Relaxed structures from a DFT study of a vacancy of S beside a vacancy of S in the same plane in free-standing monolayer GaS

They can include metastable forms and reference structures, such as a clean host or a free molecule. Learned potentials proposed many of the starting structures, and made any amorphous part.

A slab (Ga72S70, charge -2), relaxed in HSE06:
142
Lattice="21.5908 0 0 -10.7954 18.6982 0 0 0 21" pbc="T T F"
S 0.078 1.96 8.106
S -8.899 17.568 8.061
S 8.925 17.568 8.116
S 10.803 14.486 8.24
S 18.041 2.035 8.257
S 3.601 2.091 8.253
S 7.199 2.101 8.344
S -1.773 5.089 8.26
S 1.762 5.203 8.25
S 16.258 5.166 8.331
S -3.561 8.293 8.285
S -0.019 8.312 8.283
S 3.577 8.291 8.315
S 7.193 8.277 8.337
S 10.818 8.269 8.348
S 14.433 8.266 8.342
S -5.375 11.406 8.303
S 1.785 11.43 8.301
S 5.375 11.387 8.296
S 8.996 11.372 8.296
S 12.619 11.374 8.299
S -1.797 11.459 8.284
S -7.172 14.501 8.269
S 3.583 14.535 8.301
S 7.161 14.476 8.253
S -3.59 14.564 8.291
S 0 14.573 8.307
S 5.392 17.639 8.298
S -5.378 17.672 8.279
S -1.79 17.69 8.323
S 1.807 17.68 8.326
S 10.823 2.096 8.367
S 14.449 2.083 8.364
S 5.371 5.195 8.354
S 9.008 5.187 8.375
S 12.645 5.182 8.387
Ga 10.832 18.531 9.153
Ga 3.551 0 9.277
Ga 7.184 12.422 9.345
Ga 10.808 12.429 9.335
Ga -8.989 15.594 9.272
Ga -5.406 15.597 9.34
Ga 5.403 15.565 9.348
Ga 8.982 15.555 9.265
Ga 7.249 18.676 9.328
Ga 7.185 0.015 9.382
Ga 10.807 0.01 9.407
Ga -1.653 2.975 9.361
Ga 1.739 3.093 9.35
Ga 5.344 3.099 9.393
Ga 8.999 3.106 9.43
Ga 12.651 3.1 9.438
Ga 16.319 3.086 9.4
Ga -3.494 6.187 9.412
Ga -0.043 6.192 9.394
Ga 3.508 6.199 9.387
Ga 7.173 6.205 9.42
Ga 10.829 6.201 9.435
Ga 14.495 6.189 9.429
Ga -5.336 9.317 9.372
Ga 1.762 9.332 9.361
Ga 5.37 9.315 9.379
Ga 9.002 9.309 9.39
Ga 12.635 9.309 9.393
Ga -1.791 9.364 9.357
Ga -7.178 12.444 9.357
Ga -3.591 12.483 9.358
Ga -0.007 12.484 9.362
Ga 3.586 12.454 9.363
Ga -1.803 15.606 9.372
Ga 1.803 15.598 9.377
Ga 3.63 18.693 9.396
Ga 21.372 0.037 11.589
Ga 3.443 0.078 11.747
Ga -1.058 2.395 11.709
Ga 8.972 15.525 11.726
Ga 12.537 15.671 11.738
Ga 7.136 0.035 11.841
Ga 18.071 0.004 11.806
Ga 1.301 3.257 11.826
Ga -5.33 9.338 11.832
Ga 1.747 9.346 11.822
Ga 5.363 9.323 11.838
Ga -1.795 9.428 11.824
Ga 7.182 12.421 11.804
Ga 10.81 12.434 11.793
Ga -7.198 12.485 11.815
Ga -3.611 12.518 11.82
Ga -0.008 12.511 11.824
Ga 3.586 12.466 11.824
Ga -5.449 15.638 11.799
Ga -1.821 15.625 11.834
Ga 1.807 15.615 11.838
Ga 5.413 15.578 11.811
Ga 10.799 0.02 11.868
Ga 14.449 0.017 11.854
Ga 5.218 3.115 11.852
Ga 8.972 3.109 11.891
Ga 12.696 3.107 11.897
Ga 16.489 3.111 11.863
Ga -3.085 6.212 11.875
Ga -0.442 6.203 11.866
Ga 3.411 6.232 11.854
Ga 7.141 6.202 11.88
Ga 10.852 6.199 11.896
Ga 14.61 6.187 11.892
Ga 9.003 9.31 11.85
Ga 12.646 9.31 11.854
S 3.329 2.138 12.804
S 10.792 14.523 12.801
S -7.252 14.588 12.833
S 8.982 17.522 12.826
S -9.156 17.748 12.768
S -5.51 17.724 12.836
S 7.11 2.104 12.907
S 10.825 2.094 12.934
S 14.554 2.097 12.9
S 18.324 2.059 12.851
S 5.281 5.202 12.9
S 8.993 5.193 12.939
S 12.711 5.193 12.935
S 16.508 5.199 12.889
S 1.556 5.308 12.903
S -3.536 8.342 12.89
S 3.554 8.329 12.901
S 7.179 8.298 12.915
S 10.823 8.295 12.926
S 14.467 8.293 12.915
S -0.048 8.362 12.88
S 5.381 11.408 12.888
S 9.002 11.405 12.874
S 12.609 11.41 12.883
S -5.394 11.452 12.878
S -1.811 11.511 12.896
S 1.781 11.451 12.881
S 3.602 14.549 12.884
S 7.19 14.484 12.852
S -3.64 14.603 12.879
S -0.008 14.591 12.893
S 5.439 17.647 12.879
S -1.834 17.698 12.906
S 1.82 17.687 12.915

A slab (Ga72S70, charge -2), relaxed in HSE06:
142
Lattice="21.5908 0 0 -10.7954 18.6982 0 0 0 21" pbc="T T F"
S -0.034 2.044 8.069
S 17.927 2.041 8.08
S -1.845 5.193 8.055
S 16.169 5.196 8.203
S -3.593 8.368 8.184
S -8.948 17.639 8.196
S 8.987 17.64 8.209
S 3.561 2.08 8.315
S 7.174 2.087 8.339
S 10.779 2.087 8.328
S 14.372 2.08 8.276
S 1.755 5.166 8.284
S 12.575 5.202 8.316
S -0.015 8.281 8.307
S 10.773 8.305 8.339
S 14.383 8.315 8.284
S -5.395 11.443 8.285
S -1.784 11.449 8.282
S 1.798 11.404 8.337
S 8.98 11.412 8.341
S 12.587 11.424 8.309
S -7.184 14.54 8.287
S 0.016 14.55 8.316
S 3.6 14.527 8.329
S 7.195 14.525 8.32
S 10.794 14.534 8.288
S -3.581 14.554 8.298
S 5.391 17.642 8.279
S -5.374 17.663 8.286
S -1.787 17.67 8.317
S 1.802 17.661 8.308
S 5.346 5.188 8.372
S 8.964 5.196 8.36
S 3.569 8.269 8.37
S 7.167 8.294 8.369
S 5.384 11.4 8.361
Ga 19.745 3.104 9.208
Ga -3.568 6.246 9.245
Ga 0.022 0.025 9.26
Ga 18.014 0.049 9.267
Ga 16.243 3.111 9.264
Ga -0.118 6.131 9.341
Ga 14.429 6.221 9.337
Ga -5.367 9.339 9.319
Ga -1.809 9.345 9.337
Ga -8.991 15.615 9.324
Ga 9.004 15.62 9.343
Ga -7.207 18.694 9.346
Ga 7.194 0.002 9.383
Ga 10.807 0.006 9.384
Ga 14.412 0.011 9.351
Ga 1.648 3.066 9.354
Ga 5.335 3.096 9.415
Ga 8.973 3.109 9.409
Ga 12.601 3.118 9.373
Ga 3.492 6.171 9.443
Ga 7.143 6.209 9.433
Ga 10.784 6.223 9.404
Ga 1.752 9.307 9.41
Ga 5.351 9.316 9.433
Ga 8.973 9.337 9.414
Ga 12.598 9.343 9.373
Ga -7.19 12.471 9.358
Ga -3.584 12.468 9.352
Ga 0.001 12.463 9.38
Ga 3.581 12.451 9.409
Ga 7.184 12.463 9.406
Ga 10.792 12.474 9.375
Ga -5.39 15.594 9.355
Ga -1.788 15.589 9.375
Ga 1.81 15.589 9.384
Ga 5.404 15.589 9.375
Ga 18.117 0.137 11.735
Ga 0.172 0.348 11.733
Ga 16.368 3.155 11.731
Ga -1.44 3.344 11.711
Ga -3.217 6.195 11.716
Ga 3.594 0.023 11.815
Ga 7.199 0.006 11.846
Ga 10.83 0.014 11.846
Ga 14.465 0.041 11.811
Ga 1.236 2.854 11.816
Ga 12.656 3.128 11.832
Ga -0.487 5.886 11.806
Ga 14.523 6.22 11.798
Ga -5.344 9.318 11.781
Ga -1.784 9.331 11.805
Ga 12.614 9.339 11.834
Ga -7.183 12.472 11.817
Ga -3.582 12.462 11.815
Ga 0.007 12.462 11.843
Ga 10.797 12.487 11.836
Ga -8.993 15.639 11.786
Ga -5.391 15.596 11.817
Ga -1.782 15.591 11.838
Ga 1.829 15.604 11.846
Ga 5.44 15.631 11.835
Ga 9.052 15.705 11.804
Ga 5.275 3.083 11.874
Ga 8.98 3.108 11.87
Ga 3.375 6.102 11.911
Ga 7.125 6.2 11.894
Ga 10.814 6.22 11.865
Ga 1.712 9.258 11.87
Ga 5.334 9.304 11.894
Ga 8.976 9.338 11.876
Ga 3.584 12.457 11.871
Ga 7.196 12.49 11.868
S 3.447 2.069 12.846
S 14.514 2.13 12.837
S 18.233 2.222 12.763
S 16.401 5.226 12.765
S -0.085 8.179 12.838
S -3.57 8.278 12.83
S -9.001 17.691 12.841
S 5.504 17.741 12.837
S 9.13 17.828 12.773
S 7.164 2.075 12.914
S 10.833 2.094 12.905
S 1.526 5.036 12.86
S 5.304 5.163 12.934
S 8.989 5.19 12.928
S 12.669 5.208 12.882
S 3.525 8.244 12.933
S 7.17 8.295 12.945
S 10.806 8.31 12.917
S 14.434 8.303 12.863
S -5.385 11.414 12.86
S -1.795 11.426 12.887
S 1.78 11.397 12.912
S 5.391 11.422 12.928
S 9.001 11.436 12.918
S 12.603 11.431 12.887
S -3.589 14.546 12.882
S -7.197 14.555 12.863
S 0.023 14.557 12.902
S 3.631 14.568 12.906
S 7.247 14.603 12.885
S 10.81 14.581 12.868
S -5.391 17.66 12.891
S -1.774 17.67 12.903
S 1.858 17.693 12.894

A slab (Ga72S70, charge +2), relaxed in HSE06:
142
Lattice="21.5908 0 0 -10.7954 18.6982 0 0 0 21" pbc="T T F"
S 0.011 2.043 8.046
S 18.005 2.049 8.269
S 3.623 2.061 8.272
S 7.203 2.078 8.342
S 14.408 2.073 8.338
S -1.81 5.173 8.264
S 1.816 5.188 8.254
S 5.402 5.191 8.334
S 16.165 5.182 8.282
S -3.61 8.347 8.277
S 3.602 8.305 8.33
S 7.195 8.299 8.349
S 14.382 8.308 8.335
S 0.002 8.359 8.253
S -5.406 11.434 8.33
S -1.802 11.447 8.318
S 1.803 11.435 8.331
S 5.395 11.414 8.342
S 8.99 11.408 8.34
S 12.59 11.415 8.336
S -7.197 14.536 8.319
S -3.597 14.547 8.329
S 3.597 14.538 8.338
S 7.188 14.521 8.327
S 10.792 14.516 8.306
S 0.003 14.551 8.335
S -8.987 17.635 8.288
S -5.382 17.648 8.302
S 5.387 17.643 8.308
S 8.966 17.616 8.256
S -1.792 17.663 8.339
S 1.802 17.661 8.339
S 10.806 2.08 8.357
S 8.996 5.188 8.357
S 12.591 5.188 8.352
S 10.789 8.299 8.35
Ga 21.563 0.006 9.199
Ga -1.736 3.045 9.249
Ga 1.75 3.048 9.179
Ga 17.971 6.246 9.21
Ga -0.003 6.258 9.173
Ga -1.803 9.376 9.344
Ga -7.18 18.676 9.343
Ga 5.402 3.109 9.384
Ga 9.003 3.11 9.422
Ga 12.607 3.107 9.417
Ga 16.224 3.096 9.353
Ga 3.611 6.23 9.37
Ga 7.204 6.23 9.417
Ga 10.79 6.229 9.423
Ga 14.377 6.236 9.391
Ga 5.408 9.347 9.411
Ga 8.994 9.341 9.417
Ga 12.577 9.348 9.41
Ga 1.814 9.366 9.371
Ga 16.165 9.367 9.379
Ga 10.787 12.448 9.398
Ga -3.606 12.48 9.393
Ga 0.004 12.482 9.394
Ga 3.608 12.47 9.406
Ga 7.197 12.451 9.406
Ga 14.378 12.469 9.398
Ga 8.996 15.548 9.369
Ga -5.4 15.58 9.388
Ga -1.797 15.588 9.403
Ga 1.803 15.586 9.407
Ga 5.398 15.573 9.395
Ga 12.583 15.554 9.369
Ga -3.595 18.69 9.397
Ga 0.006 18.695 9.414
Ga 3.604 18.684 9.399
Ga 7.188 18.661 9.354
Ga -1.249 2.4 11.615
Ga 0.314 6.443 11.609
Ga 17.643 6.452 11.649
Ga 21.556 0.009 11.725
Ga 1.695 3.052 11.669
Ga 3.589 -0.002 11.797
Ga 5.36 3.109 11.845
Ga 16.34 3.101 11.809
Ga 3.616 6.221 11.845
Ga -1.805 9.368 11.806
Ga 1.831 9.382 11.845
Ga 9.008 15.554 11.833
Ga 12.566 15.574 11.83
Ga 7.224 18.669 11.825
Ga 10.805 0 11.877
Ga 14.424 0.002 11.862
Ga 8.997 3.109 11.885
Ga 12.643 3.104 11.879
Ga 7.196 6.227 11.882
Ga 10.789 6.227 11.887
Ga 14.36 6.239 11.866
Ga 5.405 9.343 11.876
Ga 8.992 9.342 11.882
Ga 12.574 9.351 11.875
Ga 16.14 9.396 11.853
Ga -3.606 12.482 11.855
Ga -0.001 12.481 11.856
Ga 3.611 12.475 11.869
Ga 7.199 12.456 11.87
Ga 10.788 12.453 11.864
Ga 14.368 12.484 11.863
Ga -5.411 15.591 11.852
Ga -1.801 15.591 11.866
Ga 1.808 15.592 11.871
Ga 5.411 15.585 11.86
Ga -3.609 18.695 11.861
S 3.448 2.091 12.841
S 18.275 2.112 12.784
S 1.665 5.097 12.842
S -9.064 17.731 12.826
S 7.153 2.078 12.926
S 10.822 2.081 12.941
S 14.517 2.098 12.901
S 5.356 5.174 12.935
S 12.614 5.186 12.949
S 16.26 5.189 12.913
S -3.593 8.305 12.909
S -0.019 8.274 12.901
S 3.572 8.28 12.928
S 14.395 8.308 12.937
S -5.406 11.441 12.929
S -1.803 11.407 12.908
S 1.793 11.422 12.928
S 5.393 11.416 12.941
S 8.994 11.421 12.942
S 12.591 11.426 12.938
S 0 14.545 12.932
S 3.611 14.549 12.934
S 7.21 14.546 12.923
S 10.794 14.54 12.922
S -7.221 14.571 12.92
S -3.611 14.55 12.925
S -5.437 17.678 12.914
S -1.807 17.668 12.934
S 1.824 17.673 12.937
S 5.439 17.677 12.927
S 9.041 17.665 12.878
S 8.987 5.185 12.954
S 7.186 8.297 12.951
S 10.793 8.303 12.952

A slab (Ga72S70, charge +1, net moment 1 μB), relaxed in HSE06:
142
Lattice="21.5908 0 0 -10.7954 18.6982 0 0 0 21" pbc="T T F"
S 0.016 2.035 8.026
S 17.999 2.039 8.245
S -1.806 5.171 8.168
S 3.619 2.067 8.274
S 14.408 2.077 8.342
S 1.788 5.193 8.282
S 16.191 5.186 8.308
S -3.595 8.346 8.301
S -0.012 8.352 8.285
S -5.4 11.436 8.343
S 1.797 11.433 8.346
S -1.801 11.463 8.321
S -7.195 14.536 8.333
S 7.188 14.512 8.342
S 10.794 14.507 8.321
S -3.596 14.559 8.341
S 0.004 14.561 8.349
S -8.985 17.633 8.289
S 5.385 17.638 8.313
S 8.969 17.608 8.256
S -5.382 17.657 8.311
S 7.201 2.088 8.36
S 10.807 2.09 8.375
S 5.385 5.198 8.363
S 8.995 5.195 8.391
S 12.605 5.195 8.377
S 3.588 8.297 8.356
S 7.19 8.296 8.382
S 10.793 8.296 8.382
S 14.394 8.303 8.353
S 5.389 11.405 8.368
S 8.99 11.4 8.366
S 12.595 11.408 8.358
S 3.595 14.535 8.353
S -1.791 17.675 8.352
S 1.802 17.668 8.351
Ga 21.563 0.018 9.197
Ga -1.74 3.079 9.189
Ga 1.738 3.051 9.193
Ga -3.566 6.231 9.248
Ga -0.051 6.242 9.236
Ga -7.184 18.689 9.347
Ga 7.193 18.668 9.346
Ga 7.198 0.002 9.41
Ga 10.804 0.007 9.428
Ga 5.388 3.114 9.401
Ga 9.002 3.114 9.444
Ga 12.617 3.113 9.435
Ga 16.236 3.095 9.358
Ga 3.572 6.22 9.409
Ga 7.188 6.224 9.449
Ga 14.411 6.231 9.421
Ga 5.387 9.333 9.438
Ga 8.992 9.331 9.446
Ga 12.595 9.337 9.433
Ga -5.404 9.36 9.399
Ga -1.801 9.394 9.376
Ga 1.792 9.357 9.398
Ga 7.191 12.442 9.427
Ga 10.792 12.441 9.417
Ga -3.601 12.485 9.404
Ga 0 12.486 9.407
Ga 3.595 12.463 9.424
Ga 14.39 12.465 9.413
Ga 8.997 15.547 9.377
Ga -5.399 15.589 9.398
Ga -1.797 15.597 9.415
Ga 1.804 15.592 9.419
Ga 5.397 15.571 9.405
Ga 12.586 15.558 9.377
Ga 3.608 18.694 9.405
Ga 10.803 6.224 9.453
Ga -1.277 2.493 11.579
Ga 21.554 0.058 11.711
Ga 1.633 3.06 11.675
Ga -3.451 6.304 11.727
Ga -0.222 6.265 11.711
Ga 3.578 0.018 11.801
Ga 16.372 3.121 11.809
Ga -1.801 9.404 11.838
Ga 9.013 15.56 11.839
Ga 12.565 15.586 11.837
Ga 7.233 18.678 11.814
Ga 7.181 0.012 11.873
Ga 10.81 0.015 11.89
Ga 14.435 0.02 11.867
Ga 5.332 3.12 11.862
Ga 8.995 3.116 11.906
Ga 12.664 3.118 11.896
Ga 3.49 6.192 11.873
Ga 7.164 6.218 11.913
Ga 10.819 6.22 11.917
Ga 14.478 6.226 11.884
Ga 1.774 9.34 11.859
Ga 5.372 9.32 11.902
Ga 8.99 9.329 11.909
Ga 12.604 9.333 11.897
Ga -5.398 9.363 11.861
Ga 7.193 12.447 11.89
Ga 10.795 12.445 11.881
Ga -7.206 12.478 11.877
Ga -3.604 12.493 11.867
Ga 0 12.49 11.87
Ga 3.593 12.463 11.886
Ga -5.414 15.606 11.861
Ga -1.8 15.605 11.877
Ga 1.813 15.603 11.881
Ga 5.411 15.586 11.868
S 3.417 2.103 12.841
S 18.29 2.108 12.776
S 1.525 5.099 12.793
S -9.075 17.745 12.821
S 7.142 2.089 12.938
S 14.538 2.11 12.906
S 5.306 5.178 12.945
S 16.406 5.204 12.855
S -3.563 8.305 12.888
S -0.054 8.268 12.881
S 3.534 8.264 12.942
S 14.431 8.299 12.949
S -5.395 11.438 12.934
S 1.781 11.414 12.936
S 12.602 11.421 12.95
S -1.803 11.452 12.933
S 7.213 14.548 12.93
S 10.797 14.541 12.928
S -7.222 14.578 12.924
S -3.614 14.571 12.932
S 0.004 14.565 12.94
S 3.611 14.551 12.942
S -5.446 17.693 12.918
S -1.807 17.683 12.943
S 1.834 17.687 12.943
S 5.449 17.682 12.923
S 9.051 17.679 12.865
S 10.83 2.092 12.954
S 8.988 5.19 12.97
S 12.668 5.194 12.958
S 7.174 8.294 12.974
S 10.805 8.301 12.973
S 5.382 11.408 12.955
S 8.995 11.417 12.959

A slab (Ga72S70, charge +1, net moment 1 μB), relaxed in HSE06:
142
Lattice="21.5908 0 0 -10.7954 18.6982 0 0 0 21" pbc="T T F"
S 0.02 2.036 8.026
S 18.002 2.039 8.244
S -1.803 5.17 8.173
S 3.62 2.068 8.273
S 14.411 2.078 8.342
S 1.79 5.192 8.283
S 16.194 5.186 8.309
S -3.593 8.345 8.302
S -0.009 8.351 8.286
S -5.397 11.435 8.342
S 1.799 11.433 8.347
S -1.798 11.463 8.322
S -7.192 14.535 8.331
S 7.19 14.511 8.341
S 10.797 14.507 8.319
S -3.594 14.559 8.341
S 0.007 14.561 8.348
S -8.983 17.633 8.289
S 5.387 17.638 8.313
S 8.972 17.607 8.256
S -5.379 17.657 8.31
S 7.202 2.089 8.36
S 10.809 2.09 8.375
S 5.387 5.199 8.364
S 8.997 5.195 8.391
S 12.607 5.195 8.377
S 3.59 8.296 8.358
S 7.192 8.296 8.382
S 10.795 8.296 8.382
S 14.396 8.304 8.353
S 5.391 11.405 8.368
S 8.992 11.399 8.366
S 12.598 11.408 8.358
S 3.597 14.535 8.353
S -1.789 17.675 8.351
S 1.805 17.668 8.351
Ga 21.566 0.017 9.196
Ga -1.736 3.075 9.188
Ga 1.741 3.051 9.196
Ga -3.564 6.231 9.25
Ga -0.047 6.242 9.238
Ga -7.182 18.689 9.346
Ga 7.195 18.667 9.345
Ga 7.2 0.002 9.409
Ga 10.806 0.007 9.428
Ga 5.39 3.114 9.402
Ga 9.004 3.115 9.444
Ga 12.619 3.114 9.434
Ga 16.239 3.095 9.358
Ga 3.575 6.219 9.41
Ga 7.19 6.224 9.45
Ga 14.412 6.231 9.421
Ga 5.39 9.333 9.439
Ga 8.994 9.331 9.446
Ga 12.597 9.337 9.433
Ga -5.402 9.36 9.4
Ga -1.798 9.394 9.376
Ga 1.794 9.357 9.399
Ga 7.193 12.442 9.427
Ga 10.794 12.441 9.416
Ga -7.199 12.465 9.412
Ga -3.598 12.485 9.404
Ga 0.002 12.486 9.408
Ga 3.597 12.463 9.424
Ga 9 15.546 9.376
Ga -5.397 15.589 9.397
Ga -1.794 15.597 9.414
Ga 1.806 15.592 9.419
Ga 5.399 15.571 9.405
Ga 12.588 15.557 9.375
Ga 3.611 18.694 9.405
Ga 10.805 6.224 9.453
Ga -1.274 2.494 11.58
Ga -0.033 0.06 11.711
Ga 1.63 3.058 11.678
Ga -3.451 6.306 11.729
Ga -0.217 6.267 11.713
Ga 3.58 0.019 11.8
Ga 16.375 3.12 11.809
Ga -1.799 9.405 11.838
Ga 9.015 15.56 11.838
Ga 12.567 15.584 11.835
Ga 7.236 18.678 11.813
Ga 7.183 0.012 11.872
Ga 10.813 0.015 11.889
Ga 14.438 0.02 11.867
Ga 5.332 3.12 11.862
Ga 8.996 3.116 11.906
Ga 12.665 3.119 11.896
Ga 3.492 6.192 11.874
Ga 7.167 6.218 11.914
Ga 10.821 6.22 11.917
Ga 14.478 6.226 11.885
Ga 1.777 9.341 11.86
Ga 5.374 9.321 11.902
Ga 8.992 9.329 11.909
Ga 12.606 9.334 11.896
Ga -5.396 9.363 11.862
Ga 7.195 12.448 11.89
Ga 10.797 12.445 11.88
Ga -7.204 12.479 11.876
Ga -3.602 12.494 11.866
Ga 0.003 12.491 11.87
Ga 3.596 12.463 11.886
Ga -5.412 15.606 11.859
Ga -1.798 15.605 11.876
Ga 1.815 15.604 11.881
Ga 5.414 15.586 11.868
S 3.417 2.103 12.842
S 18.294 2.109 12.776
S 1.527 5.1 12.794
S -9.073 17.744 12.818
S 7.143 2.089 12.937
S 14.541 2.111 12.905
S 5.308 5.177 12.946
S 16.407 5.204 12.855
S -3.561 8.306 12.89
S -0.051 8.269 12.883
S 3.537 8.265 12.942
S 14.433 8.3 12.949
S -5.393 11.439 12.934
S 1.783 11.415 12.937
S 12.604 11.421 12.949
S -1.801 11.453 12.933
S 7.215 14.549 12.929
S 10.799 14.541 12.927
S -7.219 14.578 12.924
S -3.612 14.571 12.931
S 0.007 14.566 12.94
S 3.613 14.552 12.941
S -5.444 17.693 12.918
S -1.804 17.684 12.942
S 1.836 17.688 12.942
S 5.452 17.683 12.922
S 9.054 17.679 12.864
S 10.833 2.092 12.953
S 8.99 5.19 12.971
S 12.67 5.194 12.959
S 7.176 8.294 12.974
S 10.808 8.301 12.973
S 5.385 11.409 12.955
S 8.997 11.417 12.958

A slab (Ga72S70), relaxed in HSE06:
142
Lattice="21.5908 0 0 -10.7954 18.6982 0 0 0 21" pbc="T T F"
S 0.018 2.044 8.027
S 18 2.046 8.246
S -1.805 5.199 8.154
S 3.614 2.073 8.272
S 14.413 2.083 8.342
S 1.765 5.204 8.268
S 16.216 5.197 8.295
S -3.589 8.335 8.28
S -0.016 8.338 8.267
S -5.397 11.437 8.335
S 1.795 11.433 8.339
S -1.799 11.468 8.308
S -7.195 14.539 8.329
S 3.596 14.536 8.349
S 7.189 14.51 8.342
S 10.796 14.506 8.32
S -3.595 14.566 8.333
S 0.005 14.568 8.341
S -8.989 17.639 8.288
S 5.387 17.64 8.309
S 8.973 17.612 8.254
S -5.382 17.663 8.308
S 1.804 17.673 8.349
S 7.2 2.093 8.361
S 10.808 2.095 8.376
S 5.376 5.201 8.375
S 8.996 5.198 8.399
S 12.615 5.198 8.388
S 3.581 8.29 8.359
S 7.187 8.293 8.389
S 10.797 8.293 8.388
S 14.402 8.298 8.354
S 5.388 11.399 8.369
S 8.991 11.395 8.37
S 12.599 11.404 8.358
S -1.79 17.682 8.35
Ga 21.562 0.038 9.2
Ga -1.74 3.134 9.158
Ga 1.734 3.082 9.195
Ga 3.607 0.001 9.343
Ga 7.197 18.681 9.338
Ga 7.197 0.008 9.407
Ga 10.806 0.012 9.426
Ga 14.409 0.005 9.401
Ga 5.38 3.115 9.403
Ga 9.002 3.116 9.447
Ga 12.625 3.116 9.436
Ga 16.244 3.125 9.354
Ga -3.555 6.241 9.36
Ga -0.061 6.25 9.354
Ga 3.531 6.205 9.41
Ga 14.451 6.219 9.421
Ga -5.371 9.346 9.386
Ga 1.76 9.34 9.386
Ga 5.372 9.322 9.439
Ga 8.993 9.324 9.45
Ga 12.612 9.327 9.433
Ga -1.8 9.378 9.36
Ga 7.188 12.437 9.426
Ga 10.797 12.437 9.416
Ga -7.192 12.462 9.408
Ga -3.594 12.483 9.392
Ga -0.005 12.483 9.396
Ga 3.587 12.457 9.419
Ga -5.398 15.593 9.391
Ga -1.796 15.6 9.407
Ga 1.804 15.595 9.413
Ga 5.396 15.574 9.4
Ga 9 15.554 9.373
Ga 12.587 15.565 9.372
Ga 7.18 6.22 9.456
Ga 10.812 6.221 9.46
Ga -1.302 2.558 11.562
Ga -0.035 0.103 11.709
Ga 1.601 3.071 11.677
Ga 3.573 0.027 11.796
Ga 16.386 3.146 11.808
Ga -3.17 6.191 11.823
Ga -0.486 6.16 11.806
Ga -5.349 9.33 11.846
Ga 1.729 9.307 11.845
Ga -1.801 9.393 11.829
Ga 9.018 15.569 11.834
Ga 12.567 15.593 11.83
Ga 7.238 18.684 11.804
Ga 7.18 0.017 11.87
Ga 10.813 0.02 11.887
Ga 14.441 0.028 11.862
Ga 5.317 3.122 11.862
Ga 8.994 3.117 11.909
Ga 12.674 3.122 11.897
Ga 3.408 6.167 11.875
Ga 7.148 6.212 11.918
Ga 10.837 6.215 11.922
Ga 14.56 6.209 11.886
Ga 5.35 9.303 11.901
Ga 8.991 9.32 11.912
Ga 12.628 9.319 11.895
Ga 7.189 12.441 11.888
Ga 10.802 12.439 11.878
Ga -7.192 12.47 11.87
Ga -3.599 12.49 11.854
Ga -0.003 12.486 11.858
Ga 3.581 12.453 11.879
Ga -5.412 15.609 11.853
Ga -1.799 15.606 11.869
Ga 1.813 15.605 11.874
Ga 5.41 15.586 11.862
S 3.409 2.104 12.835
S 18.29 2.103 12.771
S 1.461 5.085 12.805
S -9.079 17.75 12.812
S 7.139 2.091 12.936
S 14.545 2.111 12.901
S 5.278 5.179 12.934
S 12.698 5.198 12.947
S 16.473 5.199 12.863
S -3.545 8.294 12.875
S -0.07 8.259 12.87
S 3.511 8.253 12.93
S 14.456 8.293 12.937
S -5.386 11.43 12.915
S 1.773 11.405 12.918
S 5.376 11.402 12.947
S 12.61 11.416 12.942
S -1.802 11.461 12.92
S 3.61 14.549 12.932
S 7.215 14.548 12.921
S 10.8 14.54 12.921
S -7.22 14.578 12.914
S -3.614 14.575 12.921
S 0.006 14.568 12.93
S -5.447 17.696 12.912
S -1.806 17.687 12.936
S 1.838 17.69 12.935
S 5.453 17.681 12.915
S 9.058 17.687 12.855
S 10.833 2.095 12.953
S 8.989 5.191 12.97
S 7.167 8.291 12.973
S 10.814 8.299 12.972
S 8.996 11.414 12.955
